Relaxed structures from a DFT study of the aqueous cleavage of the Si-O bond of SiF3-OAs(OH)2 (a cluster model of arsenic-doped oxide) by HF; 3 further explicit waters

They can include metastable forms and fragments. Learned potentials proposed many of the starting structures.

The reactants' complex (1 As, 4 F, 9 H, 6 O and 1 Si atoms, singlet), relaxed in B3LYP-D4 in a continuum of water:
21
pbc="F F F"
O 2.072 1.608 1.119
As 1.449 0.235 2.066
O -0.269 0.655 2.282
O 1.162 -0.905 0.561
Si 1.723 -0.921 -0.922
F 1.14 0.221 -1.859
F 3.305 -0.783 -1.004
F 1.361 -2.295 -1.635
F -1.732 1.312 0.078
O -1.205 -2.427 0.845
O 0.333 2.992 -0.381
O -2.063 -0.758 -0.995
H 1.399 2.106 0.566
H -0.745 0.928 1.461
H -1.904 0.349 -0.439
H -1.054 -3.339 0.549
H -0.313 -2.028 0.912
H -0.466 2.422 -0.359
H 0.621 2.988 -1.307
H -3 -0.889 -1.214
H -1.814 -1.471 -0.327

The products' complex (1 As, 4 F, 9 H, 6 O and 1 Si atoms, singlet), relaxed in B3LYP-D4 in a continuum of water:
21
pbc="F F F"
O -1.106 -2.097 -0.414
As -2.688 -1.209 -0.139
O -2.572 -0.258 -1.643
O -1.879 -0.002 1.005
Si 1.266 0.944 -1.088
F 2.408 1.35 0.061
F 1.279 2.469 -1.769
F 0.007 0.437 -2.109
F 2.409 0.319 -2.127
O 1.802 -0.841 2.284
O 1.074 -0.644 -0.211
O -0.067 1.617 0.1
H -1.047 -2.869 0.176
H -1.656 0.057 -1.823
H 1.913 0.031 2.696
H 1.104 -1.272 2.804
H -0.509 2.42 -0.222
H -0.788 0.991 0.446
H 1.363 -0.697 0.757
H -2.556 0.448 1.54
H 0.24 -1.196 -0.325

An intermediate (1 As, 4 F, 9 H, 6 O and 1 Si atoms, singlet), relaxed in B3LYP-D4 in a continuum of water:
21
pbc="F F F"
O 0.77 -2.123 -0.712
As 2.022 -0.776 -0.638
O 1.307 0.301 -1.935
O 1.063 -0.014 0.664
Si 1.293 1.433 1.432
F 2.105 1.522 2.846
F -0.148 1.184 2.32
F 2.736 1.749 0.597
F 0.65 2.808 0.829
O -2.091 -0.63 1.8
O -1.356 0.782 -1.992
O -1.702 -1.342 -0.624
H 1.055 -2.834 -1.312
H 1.855 0.269 -2.738
H -1.868 -1.083 0.361
H -1.999 -1.367 2.425
H -1.369 -0.002 2.026
H -1.545 1.592 -1.491
H -0.368 0.715 -2.026
H -0.76 -1.721 -0.67
H -1.653 -0.462 -1.163

An intermediate (1 As, 4 F, 9 H, 6 O and 1 Si atoms, singlet), relaxed in B3LYP-D4 in a continuum of water:
21
pbc="F F F"
O -1.484 -0.962 -1.497
As -0.56 0.279 -2.491
O -1.57 1.689 -2.081
O 0.677 0.576 -1.085
Si 1.843 -0.725 -0.395
F 1.456 -1.625 -1.759
F 2.764 -1.944 0.267
F 3.132 0.016 -1.148
F 1.964 0.235 0.967
O -0.791 1.915 0.618
O -0.808 -0.171 2.436
O 0.301 -1.501 0.393
H -1.729 -1.714 -2.065
H -1.62 1.848 -1.111
H -0.886 1.271 1.358
H -0.507 2.751 1.018
H -0.466 -1.472 -0.244
H -0.033 -1.049 1.219
H -1.654 -0.547 2.728
H 0.263 1.167 -0.376
H -0.293 -0.037 3.249

The products' complex (1 As, 4 F, 9 H, 6 O and 1 Si atoms, singlet), relaxed in B3LYP-D4 in a continuum of water:
21
pbc="F F F"
O -1.107 -2.127 -0.443
As -2.704 -1.259 -0.196
O -2.566 -0.3 -1.693
O -1.933 -0.047 0.97
Si 1.242 0.952 -1.047
F 2.354 1.366 0.127
F 1.25 2.48 -1.721
F 0.011 0.435 -2.098
F 2.414 0.345 -2.064
O 1.591 -0.863 2.352
O 1.049 -0.644 -0.183
O -0.124 1.6 0.115
H -1.048 -2.895 0.152
H -1.65 0.027 -1.85
H 2.541 -0.8 2.543
H 1.194 -0.121 2.837
H -0.568 2.401 -0.208
H -0.846 0.963 0.44
H 1.298 -0.697 0.796
H -2.626 0.39 1.496
H 0.227 -1.207 -0.326

An intermediate (1 As, 4 F, 9 H, 6 O and 1 Si atoms, singlet), relaxed in B3LYP-D4 in a continuum of water:
21
pbc="F F F"
O -1.712 -0.554 0.517
As -1.669 0.109 -1.232
O -1.19 -1.448 -2.021
O 0.05 0.595 -1.027
Si 0.587 2.065 -0.196
F 0.942 2.901 -1.596
F -1.015 2.619 -0.16
F 1.054 3.315 0.824
F 2.124 1.383 -0.096
O 0.088 -2.592 0.862
O 1.613 -1.328 -0.693
O 0.168 1.092 1.475
H -2.626 -0.591 0.85
H -1.927 -1.763 -2.571
H 2.385 -0.959 -0.226
H 0.388 -2.625 1.784
H -0.653 -1.936 0.843
H 0.977 -0.504 -0.891
H 1.07 -1.908 -0.009
H -0.587 0.456 1.349
H -0.066 1.676 2.215

An intermediate (1 As, 4 F, 9 H, 6 O and 1 Si atoms, singlet), relaxed in B3LYP-D4 in a continuum of water:
21
pbc="F F F"
O -2.379 1.005 0.309
As -2.482 -0.737 0.599
O -1.986 -1.229 -1.09
O -0.73 -0.877 1.352
Si 0.85 0.165 1.679
F 1.259 -1.031 2.789
F 0.242 1.282 0.517
F 0.013 1.007 2.863
F 2.257 1.036 1.903
O 0.794 1.77 -2.18
O 1.576 -0.788 0.359
O 0.528 -0.829 -1.826
H -1.444 1.307 0.235
H -2.263 -2.147 -1.261
H -0.676 -1.705 1.862
H 0.071 2.25 -2.613
H 0.641 1.885 -1.222
H 2.535 -0.672 0.282
H 0.587 0.127 -2.131
H -0.439 -0.992 -1.618
H 1.045 -0.826 -0.808
